Relaxed structures from a DFT study of interstitial O in amorphous Ga-Zn oxide (Ga:Zn = 2:1)

They can include metastable forms and reference structures, such as a clean host or a free molecule. Learned potentials proposed many of the starting structures, and made any amorphous part.

A periodic cell (Ga48O97Zn24), relaxed in r2SCAN:
169
Lattice="12.7739 0 0 0 12.7739 0 0 0 12.7739" pbc="T T T"
Ga 8.971 1.631 0.098
Ga 0.837 4.583 0.093
O 7.013 4.859 0.346
Ga 4.664 11.677 0.341
O 2.821 11.591 0.402
Ga 3.564 5.564 0.54
Ga 9.093 11.473 0.544
Ga 4.227 8.526 0.706
Zn 3.429 2.893 0.976
O 10.787 7.902 0.968
Ga 1.963 10.043 1.035
O 0.083 10.034 1.067
O 9.836 0.26 1.246
O 12.674 0.858 1.183
Ga 11.491 6.234 1.23
Ga 7.094 8.997 1.21
Zn 1.684 0.136 1.327
O 7.894 2.413 1.47
O 2.167 4.595 1.456
O 7.755 10.681 1.497
Zn 8.348 5.877 1.686
O 3.001 1.338 1.791
Ga 6.533 3.746 1.79
O 12.576 3.945 1.751
O 10.096 5.114 1.823
O 5.357 12.343 1.881
O 8.229 7.764 2.05
O 5.594 8.372 2.083
O 3.052 8.962 2.245
Ga 11.28 0.693 2.326
O 4.245 5.9 2.349
O 5.03 2.987 2.409
Ga 9.828 8.457 2.507
O 10.415 10.165 2.456
O 12.691 6.519 2.567
O 1.356 11.435 2.701
Ga 11.071 3.86 2.816
Ga 12.315 10.637 2.789
Zn 4.494 1.084 2.958
O 7.052 5.14 2.96
Ga 8.54 1.74 3.104
O 10.38 2.168 3.058
Ga 1.031 4.695 3.055
Zn 3.044 7.211 3.211
Ga 6.546 11.855 3.186
Zn 6.055 6.911 3.413
O 8.19 12.731 3.478
Zn 4.051 4.341 3.556
Zn 4.585 9.477 3.647
O 11.511 12.173 3.567
Zn 9.614 11.427 3.774
O 2.269 3.517 3.897
O 10.299 7.451 4.025
O 12.742 9.259 4.029
O 1.805 6.104 4.133
Ga 12.19 7.431 4.071
O 6.275 10.301 4.055
O 12.038 4.332 4.321
Ga 2.157 11.895 4.26
O 5.559 0.287 4.436
O 7.695 2.554 4.469
O 4.466 7.604 4.608
O 2.843 0.754 4.732
Zn 7.18 4.381 4.772
O 3.422 10.655 4.778
O 7.348 7.575 4.85
Ga 2.005 2.366 5.248
O 5.216 4.436 5.164
Ga 8.97 6.939 5.336
Zn 7.393 9.467 5.332
O 9.134 10.377 5.291
Zn 7.071 1.009 5.449
O 0.816 11.65 5.542
O 8.739 5.127 5.687
Ga 0.296 9.869 5.749
O 0.271 1.88 5.753
O 12.62 7.168 5.843
Ga 1.273 5.972 5.857
Zn 4.328 0.33 6.035
Ga 12.006 3.561 6.024
O 10.31 2.727 6.422
Ga 4.302 7.224 6.367
Ga 12.723 0.218 6.459
Ga 4.899 3.274 6.51
O 0.933 4.334 6.517
Ga 3.317 10.3 6.568
O 10.932 12.64 6.592
O 8.258 0.129 6.662
O 3.167 2.696 6.686
Ga 10.18 10.936 6.672
O 1.736 9.336 6.759
O 11.628 9.831 6.802
O 5.682 1.575 6.881
O 9.528 7.723 6.924
O 2.605 6.659 6.955
Ga 9.66 1.173 7.19
Ga 9.394 4.281 7.209
O 4.29 8.917 7.234
Zn 11.424 7.907 7.283
O 11.21 4.831 7.441
O 7 9.636 7.412
O 3.442 11.933 7.395
O 5.597 6.81 7.688
O 5.9 3.867 7.923
Zn 2.131 3.677 8.003
Zn 7.541 11.615 7.958
Ga 1.83 8.018 8.061
Ga 8.636 8.823 8.124
O 8.399 2.627 8.235
O 0.493 12.726 8.23
O 9.239 10.622 8.257
Ga 5.766 8.591 8.383
Ga 6.546 2.042 8.544
O 8.374 5.328 8.5
Ga 6.504 5.446 8.517
O 0.057 8.082 8.675
O 0.54 2.91 8.804
Ga 2.201 12.122 8.805
O 10.288 0.978 9.03
Ga 12.128 4.262 8.955
O 6.901 0.231 9.162
O 7.594 7.836 9.369
O 10.234 8.65 9.386
Ga 11.838 0.05 9.504
O 3.115 4.514 9.453
O 1.995 10.431 9.514
O 2.605 7.559 9.644
Ga 9.477 2.46 9.774
O 0.327 5.633 9.796
Zn 0.131 9.913 9.755
O 11.474 11.112 9.845
O 2.694 0.766 9.858
Ga 8.748 6.479 9.914
O 10.425 7.289 9.936
O 10.706 3.781 10.019
O 5.093 9.145 9.993
O 5.564 2.372 10.108
Zn 1.272 1.995 10.317
Ga 2.204 5.867 10.253
Ga 12.306 7.193 10.316
Zn 9.721 10.462 10.348
O 6.298 5.25 10.437
Zn 4.424 0.92 10.468
Zn 4.564 3.944 10.583
Zn 3.143 9.208 10.621
O 7.642 10.65 10.604
Ga 7.054 12.398 10.887
O 12.566 0.807 10.97
O 8.294 2.594 11.224
Ga 6.423 9.422 11.211
O 12.514 8.662 11.335
O 8.943 5.474 11.424
Ga 7.542 4.241 11.451
O 5.354 12.509 11.609
Zn 10.578 4.413 11.877
O 0.852 2.975 11.995
O 2.054 5.789 12.049
O 8.374 0.036 12.079
Zn 6.26 6.5 12.123
O 7.239 8.156 12.267
O 10.131 10.365 12.288
O 12.036 5.616 12.357
Ga 12.251 1.819 12.459
O 4.293 4.018 12.498
O 4.499 6.963 12.529
O 2.698 8.989 12.456
O 10.577 2.583 12.637
O 5.356 9.956 12.745
Ga 11.548 9.292 12.761

A periodic cell (Ga48O97Zn24), relaxed in HSE06:
169
Lattice="12.7739 0 0 0 12.7739 0 0 0 12.7739" pbc="T T T"
Ga 8.969 1.626 0.093
Ga 0.836 4.565 0.108
O 7.021 4.853 0.336
Ga 4.67 11.673 0.349
O 2.832 11.577 0.421
Ga 3.561 5.555 0.537
Ga 9.093 11.47 0.52
Ga 4.237 8.522 0.707
Zn 3.413 2.903 0.99
O 10.812 7.889 0.971
Ga 1.975 10.03 1.034
O 0.099 10.025 1.073
O 9.828 0.253 1.237
O 12.667 0.842 1.175
Ga 7.108 8.979 1.2
Zn 1.686 0.128 1.34
Ga 11.499 6.218 1.25
O 7.894 2.406 1.463
O 2.169 4.582 1.46
O 7.78 10.651 1.466
Zn 8.36 5.859 1.691
O 3.015 1.322 1.775
Ga 6.536 3.742 1.774
O 12.589 3.93 1.782
O 10.109 5.108 1.857
O 5.379 12.339 1.878
O 8.248 7.75 2.026
O 5.608 8.368 2.074
O 3.064 8.957 2.242
Ga 11.274 0.682 2.313
O 4.235 5.894 2.344
O 5.037 2.99 2.397
Ga 9.838 8.444 2.495
O 10.434 10.141 2.462
O 12.691 6.512 2.585
O 1.355 11.437 2.717
Ga 11.081 3.847 2.834
Ga 12.323 10.63 2.791
Zn 4.515 1.089 2.931
O 7.048 5.132 2.947
O 10.38 2.157 3.043
Ga 8.545 1.725 3.089
Ga 1.04 4.682 3.066
Zn 3.049 7.201 3.214
Ga 6.531 11.869 3.215
Zn 6.059 6.917 3.409
O 11.504 12.164 3.548
O 8.184 12.723 3.462
Zn 4.062 4.337 3.558
Zn 4.576 9.477 3.652
Zn 9.611 11.413 3.752
O 2.275 3.511 3.909
O 10.303 7.455 4.024
O 12.753 9.259 4.034
O 1.809 6.091 4.135
Ga 12.189 7.439 4.071
O 6.262 10.307 4.056
O 12.038 4.317 4.338
Ga 2.151 11.9 4.273
O 5.556 0.298 4.44
O 7.716 2.545 4.456
O 4.465 7.603 4.614
O 2.831 0.754 4.752
Zn 7.195 4.368 4.755
O 7.361 7.581 4.833
O 3.412 10.661 4.791
O 5.233 4.414 5.158
Ga 2.007 2.368 5.26
Ga 8.971 6.94 5.329
Zn 7.391 9.472 5.325
O 9.121 10.399 5.291
Zn 7.068 1.028 5.453
O 0.807 11.66 5.547
O 8.741 5.133 5.687
Ga 0.299 9.881 5.747
O 0.277 1.888 5.778
O 12.622 7.166 5.835
Ga 1.27 5.972 5.853
Zn 4.319 0.344 6.043
Ga 12.01 3.564 6.039
O 10.311 2.734 6.441
Ga 4.294 7.243 6.372
Ga 12.719 0.224 6.468
Ga 4.902 3.282 6.517
O 0.931 4.347 6.53
Ga 3.312 10.308 6.578
O 10.93 12.646 6.599
O 8.255 0.148 6.669
O 3.17 2.716 6.688
Ga 10.171 10.945 6.667
O 1.73 9.354 6.772
O 11.615 9.839 6.769
O 5.681 1.586 6.884
O 2.596 6.681 6.944
O 9.519 7.731 6.913
Ga 9.66 1.179 7.195
Ga 9.401 4.291 7.205
O 4.29 8.928 7.235
Zn 11.416 7.925 7.251
O 6.994 9.635 7.412
O 3.437 11.936 7.404
O 11.214 4.826 7.45
O 5.59 6.816 7.685
O 5.896 3.877 7.926
Zn 2.136 3.693 8.011
Zn 7.545 11.624 7.958
Ga 1.815 8.021 8.055
Ga 8.627 8.826 8.113
O 8.39 2.627 8.245
O 9.232 10.618 8.245
O 0.491 12.736 8.235
Ga 5.767 8.592 8.381
Ga 6.543 2.044 8.548
O 8.373 5.329 8.49
Ga 6.506 5.453 8.509
O 0.043 8.103 8.653
O 0.552 2.936 8.828
Ga 2.198 12.133 8.81
O 10.287 0.989 9.028
Ga 12.127 4.27 8.966
O 6.885 0.228 9.169
O 7.595 7.824 9.348
O 10.218 8.639 9.382
Ga 11.83 0.057 9.5
O 3.108 4.545 9.462
O 1.993 10.451 9.529
O 2.567 7.566 9.645
Ga 9.472 2.463 9.772
O 0.305 5.656 9.808
Zn 0.138 9.938 9.776
O 11.467 11.122 9.83
O 2.696 0.764 9.869
Ga 8.748 6.476 9.903
O 10.409 7.317 9.928
O 10.704 3.776 10.013
O 5.098 9.138 9.99
O 5.548 2.374 10.094
Zn 1.267 1.988 10.327
Ga 2.184 5.877 10.269
Ga 12.293 7.23 10.27
Zn 9.727 10.452 10.348
O 6.311 5.249 10.428
Zn 4.432 0.908 10.472
Zn 4.562 3.952 10.578
Zn 3.141 9.208 10.618
O 7.638 10.647 10.614
Ga 7.052 12.393 10.889
O 12.557 0.807 10.965
O 8.296 2.601 11.222
Ga 6.413 9.428 11.217
O 12.506 8.665 11.328
Ga 7.551 4.246 11.444
O 8.949 5.472 11.407
O 5.359 12.505 11.62
Zn 10.584 4.403 11.87
O 0.851 2.958 12.015
O 8.379 0.037 12.065
O 2.047 5.773 12.059
Zn 6.247 6.491 12.112
O 7.221 8.15 12.254
O 10.155 10.366 12.288
O 12.037 5.575 12.397
Ga 12.248 1.805 12.458
O 4.289 4.017 12.495
O 4.494 6.956 12.539
O 2.709 8.985 12.458
O 10.576 2.566 12.625
O 5.351 9.955 12.743
Ga 11.559 9.287 12.771

A periodic cell (Ga48O97Zn24, charge -1, net moment 1 μB), relaxed in r2SCAN:
169
Lattice="12.7739 0 0 0 12.7739 0 0 0 12.7739" pbc="T T T"
Ga 8.967 1.685 0.088
Ga 0.881 4.583 0.073
O 7.102 4.924 0.328
O 2.778 11.594 0.412
Ga 4.621 11.73 0.367
Ga 3.608 5.575 0.541
Ga 9.064 11.513 0.503
Ga 4.21 8.546 0.709
Zn 3.454 2.91 0.979
O 10.775 7.888 0.985
Ga 1.932 10.037 1.028
O 0.055 10.015 1.074
O 9.816 0.285 1.227
O 12.658 0.87 1.196
Ga 11.518 6.232 1.238
Ga 7.099 9.016 1.205
Zn 1.661 0.145 1.357
O 2.192 4.599 1.448
O 7.88 2.441 1.46
O 7.743 10.703 1.453
O 3.025 1.327 1.741
Ga 6.521 3.794 1.733
O 12.597 3.95 1.75
Zn 8.366 5.89 1.679
O 10.115 5.125 1.836
O 5.314 12.35 1.927
O 8.215 7.776 2.048
O 5.587 8.424 2.082
O 3.026 8.97 2.239
Ga 11.251 0.691 2.324
O 5.042 3.016 2.409
O 4.252 5.923 2.356
Ga 9.817 8.448 2.524
O 10.4 10.153 2.487
O 12.685 6.527 2.601
O 1.316 11.446 2.725
Ga 11.083 3.852 2.805
Ga 12.289 10.624 2.81
O 7.042 5.162 2.945
Zn 4.458 1.123 2.989
Ga 8.513 1.764 3.099
O 10.36 2.174 3.051
Ga 1.051 4.672 3.053
Zn 3.015 7.222 3.202
Ga 6.495 11.911 3.255
Zn 6.042 6.933 3.392
O 8.165 12.752 3.47
Zn 4.062 4.357 3.571
Zn 4.574 9.508 3.635
O 11.476 12.175 3.567
Zn 9.579 11.433 3.785
O 2.293 3.482 3.87
O 10.267 7.442 4.046
O 1.825 6.071 4.136
Ga 12.15 7.418 4.108
O 12.709 9.243 4.061
O 6.26 10.334 4.086
O 12.054 4.287 4.317
Ga 2.116 11.919 4.29
O 5.526 0.351 4.474
O 7.682 2.585 4.468
O 4.437 7.647 4.575
O 2.791 0.784 4.763
Zn 7.178 4.418 4.762
O 3.411 10.69 4.758
O 7.322 7.585 4.852
O 5.212 4.498 5.179
Ga 1.988 2.439 5.306
O 9.112 10.369 5.295
Ga 8.941 6.961 5.373
Zn 7.364 9.475 5.364
Zn 7.053 1.07 5.482
O 0.768 11.622 5.557
O 8.742 5.141 5.704
O 0.259 1.839 5.771
Ga 0.252 9.837 5.794
Ga 1.252 5.929 5.853
O 12.577 7.093 5.872
Ga 12.002 3.491 6.012
Zn 4.279 0.462 6.091
Ga 4.263 7.207 6.313
O 10.276 2.669 6.379
O 1.014 4.234 6.43
Ga 12.691 0.187 6.485
Ga 3.318 10.327 6.544
Ga 4.952 3.393 6.59
O 10.907 12.568 6.623
O 8.221 0.117 6.655
O 3.236 2.7 6.702
O 1.743 9.351 6.732
Ga 10.164 10.844 6.704
O 5.702 1.661 6.906
O 2.576 6.645 6.931
O 11.59 9.716 6.85
O 9.48 7.772 6.95
Ga 9.641 1.128 7.195
Ga 9.411 4.247 7.203
O 4.213 8.902 7.241
O 11.278 4.71 7.386
Zn 11.408 7.743 7.41
O 6.927 9.637 7.436
O 3.423 11.958 7.389
O 5.494 6.764 7.611
Zn 2.183 3.672 8.029
O 6.025 3.978 7.953
Zn 7.514 11.609 7.964
Ga 1.927 8.048 8.05
O 8.439 2.59 8.235
Ga 8.517 8.781 8.174
O 9.19 10.577 8.269
O 0.472 12.698 8.256
Ga 5.697 8.521 8.38
Ga 6.579 2.101 8.557
O 8.497 5.258 8.555
Ga 6.64 5.623 8.553
O 0.181 8.155 8.689
O 0.581 2.914 8.787
Ga 2.196 12.12 8.812
O 10.283 0.94 9.04
Ga 12.177 4.287 8.96
O 6.885 0.25 9.153
O 10.858 6.678 9.249
O 7.349 7.535 9.154
O 3.208 4.498 9.449
O 2.012 10.443 9.543
Ga 11.81 12.767 9.529
O 2.721 7.552 9.622
Ga 9.519 2.458 9.77
O 0.478 5.609 9.76
Ga 9.07 6.578 9.801
O 9.576 8.431 9.832
Zn 0.16 9.894 9.767
O 11.453 11.04 9.827
O 2.679 0.761 9.868
O 10.808 3.71 10.042
O 5.069 9.183 9.982
O 5.568 2.369 10.094
Ga 2.307 5.866 10.233
Ga 12.345 7.153 10.229
Zn 1.242 1.978 10.31
Zn 9.701 10.373 10.341
Zn 4.415 0.942 10.452
O 6.319 5.258 10.462
Zn 4.668 3.982 10.601
Zn 3.15 9.208 10.634
O 7.599 10.682 10.619
Ga 7.031 12.44 10.88
O 12.536 0.79 10.982
O 8.342 2.684 11.215
Ga 6.345 9.506 11.239
O 12.402 8.607 11.301
Ga 7.68 4.382 11.411
O 9.072 5.609 11.384
O 5.337 12.554 11.637
Zn 10.631 4.442 11.849
O 0.862 2.96 11.997
O 2.127 5.763 12.03
Zn 6.285 6.556 12.031
O 8.362 0.096 12.053
O 7.205 8.23 12.246
O 10.137 10.404 12.29
O 12.095 5.619 12.371
Ga 12.244 1.826 12.465
O 4.378 4.033 12.533
O 4.532 6.989 12.542
O 2.657 8.969 12.456
O 10.589 2.622 12.668
O 5.275 10.005 12.744
Ga 11.511 9.275 12.758

A periodic cell (Ga48O97Zn24, charge -1, net moment 1 μB), relaxed in HSE06:
169
Lattice="12.7739 0 0 0 12.7739 0 0 0 12.7739" pbc="T T T"
Ga 8.967 1.679 0.083
Ga 0.876 4.573 0.088
O 7.106 4.913 0.32
O 2.79 11.579 0.434
Ga 4.628 11.723 0.376
Ga 3.602 5.565 0.538
Ga 9.069 11.51 0.489
Ga 4.22 8.541 0.709
Zn 3.441 2.917 0.987
O 10.794 7.884 0.984
Ga 1.943 10.022 1.023
O 0.072 10.009 1.082
O 9.808 0.28 1.224
O 12.654 0.858 1.188
Ga 7.111 8.997 1.195
Ga 11.52 6.224 1.254
Zn 1.665 0.137 1.371
O 7.767 10.673 1.424
O 7.882 2.432 1.454
O 2.192 4.587 1.451
O 3.039 1.313 1.725
Ga 6.529 3.787 1.722
Zn 8.374 5.874 1.681
O 12.606 3.94 1.776
O 10.125 5.121 1.863
O 5.338 12.345 1.922
O 8.233 7.764 2.027
O 5.598 8.42 2.075
O 3.036 8.964 2.234
Ga 11.248 0.684 2.312
O 5.05 3.016 2.392
O 4.243 5.915 2.352
Ga 9.826 8.441 2.512
O 10.418 10.136 2.493
O 12.679 6.527 2.614
O 1.314 11.454 2.744
Ga 11.091 3.845 2.821
Ga 12.3 10.621 2.814
O 7.041 5.152 2.933
Zn 4.484 1.126 2.959
O 10.362 2.167 3.035
Ga 8.521 1.746 3.084
Ga 1.06 4.657 3.063
Zn 3.018 7.21 3.203
Ga 6.484 11.919 3.279
Zn 6.041 6.934 3.388
O 8.159 12.741 3.459
Zn 4.075 4.349 3.569
Zn 4.562 9.506 3.642
O 11.471 12.17 3.551
Zn 9.581 11.421 3.771
O 2.299 3.478 3.882
O 10.27 7.452 4.043
O 1.82 6.062 4.134
Ga 12.148 7.428 4.109
O 12.719 9.246 4.069
O 6.244 10.339 4.09
O 12.055 4.272 4.331
Ga 2.108 11.925 4.306
O 5.524 0.359 4.476
O 7.705 2.57 4.455
O 4.432 7.644 4.579
Zn 7.199 4.401 4.744
O 2.777 0.785 4.786
O 7.332 7.59 4.835
O 3.4 10.696 4.773
O 5.236 4.468 5.168
Ga 1.988 2.443 5.32
O 9.101 10.39 5.298
Ga 8.942 6.963 5.36
Zn 7.364 9.478 5.356
Zn 7.055 1.079 5.484
O 0.758 11.631 5.565
O 8.752 5.147 5.695
O 0.263 1.847 5.796
Ga 1.246 5.93 5.846
Ga 0.254 9.848 5.796
O 12.576 7.092 5.865
Ga 12.007 3.495 6.025
Zn 4.273 0.47 6.094
Ga 4.252 7.229 6.319
O 10.276 2.677 6.403
O 1.017 4.242 6.436
Ga 12.686 0.194 6.494
Ga 4.959 3.393 6.588
Ga 3.312 10.336 6.555
O 10.905 12.575 6.635
O 8.22 0.127 6.667
O 3.241 2.72 6.704
O 1.738 9.368 6.747
Ga 10.155 10.855 6.702
O 11.578 9.725 6.822
O 5.704 1.665 6.908
O 2.563 6.667 6.918
O 9.466 7.782 6.934
Ga 9.638 1.136 7.206
Ga 9.426 4.261 7.193
O 4.216 8.914 7.238
O 11.29 4.712 7.391
Zn 11.396 7.762 7.386
O 6.925 9.631 7.441
O 3.421 11.961 7.399
O 5.484 6.768 7.605
Zn 2.191 3.689 8.033
O 6.016 3.981 7.954
Ga 1.908 8.049 8.045
Zn 7.518 11.612 7.971
O 8.427 2.579 8.247
Ga 8.512 8.778 8.164
O 9.187 10.567 8.264
O 0.474 12.712 8.26
Ga 5.698 8.518 8.375
O 8.494 5.25 8.535
Ga 6.637 5.622 8.541
Ga 6.576 2.096 8.561
O 0.168 8.18 8.674
O 0.598 2.939 8.811
Ga 2.196 12.133 8.819
O 10.287 0.952 9.043
Ga 12.18 4.293 8.966
O 7.355 7.513 9.13
O 6.864 0.24 9.164
O 10.825 6.743 9.237
Ga 11.81 0.003 9.527
O 3.194 4.53 9.459
O 2.687 7.559 9.621
O 2.013 10.466 9.56
Ga 9.514 2.464 9.767
O 0.449 5.636 9.769
Ga 9.048 6.565 9.789
O 9.552 8.424 9.841
Zn 0.168 9.913 9.784
O 11.456 11.053 9.813
O 2.686 0.762 9.877
O 10.802 3.716 10.028
O 5.08 9.165 9.981
O 5.553 2.371 10.082
Ga 2.279 5.878 10.248
Ga 12.326 7.191 10.194
Zn 1.244 1.976 10.321
Zn 9.712 10.384 10.344
Zn 4.426 0.929 10.457
O 6.328 5.253 10.453
Zn 4.662 3.989 10.591
Zn 3.151 9.209 10.627
O 7.597 10.678 10.63
Ga 7.03 12.432 10.887
O 12.536 0.791 10.979
O 8.344 2.685 11.214
Ga 6.342 9.505 11.243
O 12.4 8.612 11.3
Ga 7.678 4.376 11.405
O 9.069 5.596 11.364
O 5.343 12.549 11.649
Zn 10.635 4.436 11.839
O 8.368 0.095 12.045
O 0.859 2.953 12.013
O 2.115 5.757 12.042
Zn 6.27 6.543 12.027
O 7.187 8.218 12.238
O 10.165 10.414 12.292
O 12.089 5.59 12.405
Ga 12.244 1.817 12.464
O 4.366 4.032 12.524
O 2.672 8.967 12.455
O 10.589 2.606 12.649
O 4.525 6.98 12.553
O 5.274 10.002 12.741
Ga 11.524 9.276 12.766

A periodic cell (Ga48O97Zn24, charge -1, net moment 1 μB), relaxed in r2SCAN:
169
Lattice="12.7739 0 0 0 12.7739 0 0 0 12.7739" pbc="T T T"
Ga 11.493 9.268 0.006
Ga 8.964 1.683 0.098
Ga 0.927 4.573 0.052
O 7.136 4.941 0.336
O 2.764 11.588 0.419
Ga 4.605 11.756 0.369
Ga 9.041 11.511 0.504
Ga 3.651 5.572 0.56
Ga 4.215 8.551 0.713
Zn 3.467 2.915 1.013
O 10.793 7.865 1.01
Ga 1.927 10.03 1.039
O 0.049 10.013 1.082
O 9.824 0.269 1.216
O 12.663 0.866 1.211
Ga 11.556 6.211 1.243
Ga 7.102 9.023 1.228
Zn 1.663 0.143 1.377
O 2.217 4.579 1.449
O 7.877 2.449 1.465
O 7.735 10.713 1.488
O 3.051 1.304 1.73
Ga 6.512 3.804 1.725
O 12.607 3.967 1.731
Zn 8.39 5.883 1.703
O 10.137 5.117 1.833
O 5.333 12.379 1.91
O 8.22 7.774 2.06
O 5.587 8.424 2.092
O 3.03 8.971 2.25
Ga 11.244 0.677 2.325
O 5.047 3.025 2.441
O 4.266 5.924 2.37
Ga 9.829 8.428 2.543
O 10.405 10.134 2.504
O 12.709 6.519 2.62
O 1.312 11.444 2.745
Ga 11.098 3.834 2.794
Ga 12.289 10.614 2.826
O 7.041 5.165 2.949
Zn 4.466 1.125 3.004
O 10.356 2.166 3.044
Ga 8.507 1.774 3.107
Ga 1.062 4.654 3.055
Zn 3.03 7.227 3.211
Ga 6.506 11.911 3.233
Zn 6.054 6.938 3.399
O 8.171 12.757 3.475
Zn 4.055 4.364 3.596
Zn 4.565 9.515 3.646
O 11.473 12.167 3.575
Zn 9.577 11.427 3.79
O 2.3 3.455 3.866
O 1.868 6.045 4.136
O 10.276 7.416 4.065
Ga 12.158 7.401 4.125
O 12.709 9.229 4.077
O 6.257 10.337 4.066
O 12.075 4.252 4.304
Ga 2.106 11.931 4.31
O 5.518 0.337 4.48
O 7.659 2.587 4.468
O 4.456 7.647 4.592
O 2.776 0.794 4.799
Zn 7.144 4.415 4.764
O 3.401 10.695 4.77
O 7.337 7.585 4.873
O 5.188 4.53 5.218
Ga 1.978 2.469 5.348
Zn 7.358 9.485 5.342
O 9.124 10.343 5.294
Ga 8.949 6.939 5.39
Zn 7.037 1.068 5.48
O 0.764 11.603 5.58
O 8.71 5.123 5.706
O 0.254 1.821 5.79
Ga 1.288 5.911 5.849
Ga 0.251 9.815 5.812
O 12.608 7.07 5.885
Ga 11.997 3.464 6.011
Zn 4.268 0.473 6.108
O 10.258 2.623 6.331
Ga 4.297 7.198 6.331
O 1.036 4.209 6.395
Ga 12.682 0.172 6.497
O 8.21 0.118 6.647
Ga 4.939 3.409 6.626
Ga 3.294 10.34 6.554
O 10.903 12.527 6.621
O 3.23 2.712 6.748
Ga 10.177 10.8 6.708
O 1.741 9.335 6.753
O 5.699 1.675 6.913
O 2.606 6.628 6.942
O 11.595 9.666 6.875
O 9.506 7.723 6.984
Ga 9.649 1.101 7.172
Ga 9.389 4.199 7.176
O 4.206 8.911 7.23
O 11.249 4.677 7.316
O 6.904 9.687 7.393
O 3.399 11.963 7.413
Zn 11.443 7.672 7.451
O 5.522 6.8 7.671
O 6.059 3.988 7.957
Zn 7.528 11.615 7.963
Zn 2.162 3.7 8.075
Ga 1.94 8.027 8.063
Ga 8.478 8.773 8.112
O 8.456 2.639 8.232
O 9.189 10.534 8.263
O 0.428 12.688 8.28
Ga 5.653 8.626 8.392
O 8.511 5.334 8.539
Ga 6.592 2.107 8.559
Ga 6.652 5.624 8.589
O 0.2 8.134 8.721
O 0.51 3.033 8.776
Ga 2.163 12.136 8.833
O 10.246 0.908 9.028
Ga 12.108 4.464 8.969
O 6.935 0.275 9.148
O 7.245 7.675 9.153
O 11.084 6.394 9.29
O 3.312 4.512 9.432
Ga 11.754 12.718 9.546
O 2.785 7.584 9.626
O 1.963 10.47 9.578
Ga 9.534 2.445 9.767
O 0.641 5.605 9.778
Ga 9.341 6.444 9.787
O 9.283 8.325 9.838
Zn 0.117 9.879 9.763
O 2.624 0.807 9.857
O 11.381 10.992 9.851
O 5.032 9.306 9.988
O 5.573 2.352 10.096
O 10.822 3.682 10.057
Zn 1.141 2.015 10.243
Ga 2.433 5.881 10.24
Ga 12.453 7.096 10.295
Zn 9.608 10.314 10.363
Zn 4.356 0.975 10.452
O 6.366 5.269 10.481
Zn 4.714 3.971 10.642
O 7.571 10.719 10.63
Zn 3.126 9.26 10.651
Ga 7.002 12.479 10.882
O 12.49 0.786 10.97
O 8.352 2.677 11.216
O 12.342 8.597 11.298
Ga 6.323 9.539 11.253
Ga 7.73 4.389 11.431
O 9.144 5.58 11.41
O 5.295 12.573 11.618
Zn 10.689 4.402 11.876
O 0.862 2.944 11.992
O 2.201 5.746 12.036
Zn 6.328 6.574 12.048
O 8.324 0.103 12.079
O 7.195 8.27 12.26
O 10.091 10.363 12.306
O 12.145 5.63 12.358
Ga 12.251 1.809 12.473
O 2.647 8.955 12.469
O 4.447 4.025 12.577
O 4.564 6.993 12.55
O 10.599 2.607 12.701
O 5.257 10.027 12.763
